Relaxed structures from a DFT study of HCl adsorbed on bare In0.5Ga0.5As(110)

They can include metastable forms and reference structures, such as a clean host or a free molecule. Learned potentials proposed many of the starting structures, and made any amorphous part.

A slab (As30ClGa15HIn15), relaxed in r2SCAN+rVV10 with the first 24 atoms held:
62
Lattice="10.1604 0 0 -0.0606 14.3474 0 0 0 26" pbc="T T F"
As 9.29 2.441 5
As 2.495 7.223 5.001
As 5.863 12.005 5.002
As 2.868 0.101 5.187
As 6.235 4.884 5.186
As 9.6 9.665 5.185
In 0.324 0.246 5.726
In 3.692 5.027 5.726
In 7.057 9.808 5.729
Ga 7.025 2.679 5.833
Ga 0.23 7.46 5.834
Ga 3.598 12.243 5.835
As 5.894 1.146 7.337
In 0.028 3.471 7.277
As 9.26 5.927 7.338
In 3.393 8.253 7.279
As 2.467 10.711 7.339
In 6.761 13.036 7.279
Ga 3.418 1.101 7.382
Ga 6.785 5.884 7.382
Ga -0.008 10.668 7.379
As 2.648 3.445 7.492
As 6.013 8.226 7.495
As 9.381 13.01 7.493
As 5.926 4.756 9.431
As 9.292 9.541 9.433
As 2.499 14.344 9.44
In 6.845 2.296 9.499
As 9.47 2.273 9.531
Ga 3.442 4.675 9.496
In 0.056 7.082 9.492
As 2.686 7.052 9.541
Ga 6.818 9.473 9.478
As 6.032 11.83 9.519
In 3.405 11.892 9.48
Ga 0.017 14.261 9.485
As 2.53 3.502 11.483
As 5.909 8.293 11.469
Ga 6.896 13.109 11.454
As 9.332 13.154 11.498
Ga 0.064 3.411 11.617
As 9.447 5.78 11.628
Ga 3.433 8.225 11.612
As 2.594 10.567 11.601
In 3.404 1.033 11.732
As 6.052 1.038 11.667
In 6.818 5.822 11.685
In -0.036 10.667 11.677
Ga 0.35 7.352 13.131
Ga 7.171 2.608 13.172
In 3.678 5.016 13.241
Ga 3.426 12.206 13.153
In 7.168 9.617 13.294
As 5.869 11.913 13.402
In 0.088 0.092 13.636
As 9.496 2.61 13.803
As 2.689 7.362 13.793
As 6.144 4.66 13.97
As 9.615 9.44 14.012
As 2.657 14.261 14.026
H 6.329 12.737 14.574
Cl 9.029 13.099 15.288

A slab (As30ClGa15HIn15), relaxed in r2SCAN+rVV10 with the first 24 atoms held:
62
Lattice="10.1604 0 0 -0.0606 14.3474 0 0 0 26" pbc="T T F"
As 9.29 2.441 5
As 2.495 7.223 5.001
As 5.863 12.005 5.002
As 2.868 0.101 5.187
As 6.235 4.884 5.186
As 9.6 9.665 5.185
In 0.324 0.246 5.726
In 3.692 5.027 5.726
In 7.057 9.808 5.729
Ga 7.025 2.679 5.833
Ga 0.23 7.46 5.834
Ga 3.598 12.243 5.835
As 5.894 1.146 7.337
In 0.028 3.471 7.277
As 9.26 5.927 7.338
In 3.393 8.253 7.279
As 2.467 10.711 7.339
In 6.761 13.036 7.279
Ga 3.418 1.101 7.382
Ga 6.785 5.884 7.382
Ga -0.008 10.668 7.379
As 2.648 3.445 7.492
As 6.013 8.226 7.495
As 9.381 13.01 7.493
As 5.933 4.758 9.426
As 9.286 9.536 9.427
As 2.56 0.002 9.452
In 6.852 2.304 9.492
As 9.478 2.279 9.536
Ga 3.454 4.668 9.5
As 2.681 7.043 9.535
In 0.052 7.074 9.495
Ga 6.81 9.465 9.48
As 6.035 11.825 9.517
In 3.41 11.9 9.471
Ga 0.015 14.265 9.492
As 5.903 8.239 11.439
As 2.546 3.521 11.497
Ga 6.835 13.141 11.452
As 9.291 13.113 11.516
Ga 0.074 3.437 11.617
As 9.426 5.788 11.634
Ga 3.433 8.204 11.605
As 2.603 10.554 11.584
In 3.495 1.072 11.703
As 6.11 1.089 11.658
In 6.788 5.747 11.731
In -0.022 10.632 11.669
Ga 0.366 7.331 13.137
Ga 3.449 12.184 13.125
In 0.286 0.324 13.307
In 3.71 4.996 13.298
In 7.146 9.557 13.255
As 5.882 11.882 13.398
Ga 7.059 2.376 13.582
As 9.508 2.661 13.807
As 2.696 7.361 13.794
As 6.159 4.647 14.022
As 9.591 9.42 13.998
As 2.709 14.255 14.014
H 6.299 12.74 14.566
Cl 6.502 1.061 15.292
